Relaxed surfaces of YBiO4 (P2/c)

Miller indices refer to the conventional cell with roughly a = 5.3 Å, b = 5.6 Å, c = 5.5 Å, beta = 95.9°. A slab's termination, or an adsorbate's site, needn't be the most stable one. Unless it was free, the lattice is the bulk crystal's, which may come from another functional.

A (111) slab (8 Bi, 32 O and 8 Y atoms), relaxed in r2SCAN:
48
Lattice="7.611 0 0 3.6987 6.8256 0 0 0 29.002" pbc="T T F"
O 8.282 2.626 8.115
O 0.92 1.499 8.928
O 4.663 1.314 9.274
O 10.273 5.168 9.421
Y 6.645 0.506 9.943
Bi 4.422 4.09 9.918
Y 8.574 3.808 9.981
Bi 2.896 0.685 10.112
O 7.679 5.742 10.624
O 4.827 6.487 10.603
O 2.759 2.711 10.675
O 6.843 2.639 10.995
O 4.419 4.239 11.955
O 10.096 6.824 12.094
O 3.093 0.653 12.355
O 8.756 4.078 12.439
Bi 8.318 6.098 12.789
Bi 6.88 2.932 13.036
Y 4.647 6.202 12.962
Y 3.023 2.906 13.081
O 8.395 1.617 13.525
O 6.544 4.927 13.603
O 5.129 2.188 13.715
O 3.247 4.942 14.225
O 8.427 6.455 14.777
O 2.846 2.383 15.287
O 5.13 6.47 15.399
O 7.191 2.955 15.477
Y 4.953 1.665 15.921
Bi 1.096 1.64 15.966
Y 7.027 5.195 16.04
Bi 3.356 5.299 16.213
O 6.831 0.493 16.563
O 4.882 3.918 16.647
O 9.189 4.573 16.908
O 3.556 0.333 17.047
O 1.133 1.932 18.007
O 5.217 1.86 18.327
O 6.848 4.91 18.399
O 3.995 5.655 18.378
Bi 5.08 3.886 18.89
Y 7.012 0.764 19.021
Bi 3.554 0.481 19.084
Y 8.941 4.066 19.059
O 9.012 6.229 19.581
O 3.313 3.258 19.728
O 7.055 3.072 20.074
O 7.304 1.945 20.887

A (11-1) slab (8 Bi, 32 O and 8 Y atoms), relaxed in r2SCAN:
48
Lattice="7.2864 0 0 -3.4825 6.7675 0 0 0 26.9737" pbc="T T F"
O 0.805 3.899 7.609
O 3.015 1.096 7.819
O 4.665 3.718 7.865
O 6.236 0.672 8.19
Bi -0.76 4.799 8.604
Y 1 1.697 8.658
Y 2.824 5.151 8.745
Bi 4.625 1.827 8.752
O -2.323 6.121 8.795
O 0.779 5.794 9.566
O -0.811 3.017 9.671
O 2.625 3.062 9.718
O 4.516 1.521 10.831
O 0.847 1.365 10.961
O 3.053 5.562 10.963
O -1.136 5.153 11.473
Bi 2.692 2.627 11.743
Y 0.95 6.107 11.807
Y -0.958 2.863 11.943
Bi -2.678 6.347 12.019
O 1.122 3.824 12.238
O 4.254 3.485 12.729
O 2.665 0.807 12.782
O 6.202 0.696 12.902
O -2.719 5.991 14.072
O -0.772 3.202 14.245
O 0.818 5.88 14.192
O 2.36 2.863 14.736
Bi 6.16 0.34 14.955
Y 4.441 3.824 15.03
Y 2.532 0.58 15.167
Bi 0.791 4.06 15.23
O 4.618 1.534 15.501
O 0.429 1.125 16.01
O 2.635 5.322 16.013
O -1.033 5.166 16.143
O 0.857 3.625 17.255
O 4.294 3.671 17.302
O 2.703 0.893 17.408
O 5.805 0.566 18.179
Y 0.659 1.536 18.229
Bi -1.143 4.86 18.222
Y 2.482 4.99 18.316
Bi 4.243 1.888 18.37
O -2.754 6.016 18.784
O -1.182 2.969 19.108
O 0.467 5.591 19.155
O 2.677 2.788 19.364

A (110) slab (6 Bi, 24 O and 6 Y atoms), relaxed in r2SCAN with the first 14 atoms held:
36
Lattice="5.4697 0 0 0.4023 7.6003 0 0 0 26.6588" pbc="T T F"
O 2.445 0.644 11.418
O 5.65 4.495 11.445
Y 4.505 6.666 11.682
Bi 4.303 2.943 11.756
O 2.915 4.888 11.819
O 5.18 1.117 11.869
O 2.957 2.712 13.321
O 0.692 6.483 13.271
Bi 1.569 4.657 13.384
Y 1.367 0.935 13.458
O 0.222 3.106 13.695
O 3.427 6.957 13.722
O 5.247 0.888 15.24
O 2.445 4.637 15.214
O 0.575 0.639 7.678
Bi 4.919 6.599 7.884
O 0.4 4.527 7.963
O 3.343 1.009 8.207
Y 4.919 2.562 8.168
O 3.272 6.247 9.398
Bi 1.761 0.548 9.462
O 0.922 2.435 9.707
O 3.609 3.201 9.846
Y 1.724 4.565 9.767
O 0.548 6.709 9.805
Y 4.09 3.026 15.464
O 2.513 1.309 15.557
O 5.075 5.119 15.632
Bi 4.226 6.991 15.619
O 0.225 2.939 17.041
O 2.748 6.698 17.05
Bi 1.119 1.024 17.122
Y 1.26 4.931 17.057
O 5.61 7.043 17.465
O 2.866 3.329 17.629
O 2.709 2.14 18.281

A (010) slab (4 Bi, 16 O and 4 Y atoms), relaxed in r2SCAN:
24
Lattice="5.2513 0 0 -0.4191 5.4536 0 0 0 25.6648" pbc="T T F"
O 1.213 2.814 7.674
O 3.409 5.366 7.674
Y -0.105 1.363 8.716
Bi 2.311 4.09 8.754
O 3.732 2.861 9.67
O 0.891 5.32 9.67
O 3.908 0.115 10.417
O 1.134 2.612 10.417
Bi 2.521 1.363 11.273
Y -0.314 4.09 11.522
O 1.249 0.353 12.472
O 3.793 2.374 12.472
O 1.039 3.079 13.193
O 3.583 5.101 13.193
Y -0.105 1.363 14.142
Bi 2.311 4.09 14.392
O 3.698 2.842 15.248
O 0.924 5.338 15.248
O 3.941 0.134 15.995
O 1.1 2.593 15.995
Bi 2.521 1.363 16.911
Y -0.314 4.09 16.948
O 1.423 0.087 17.99
O 3.619 2.64 17.99
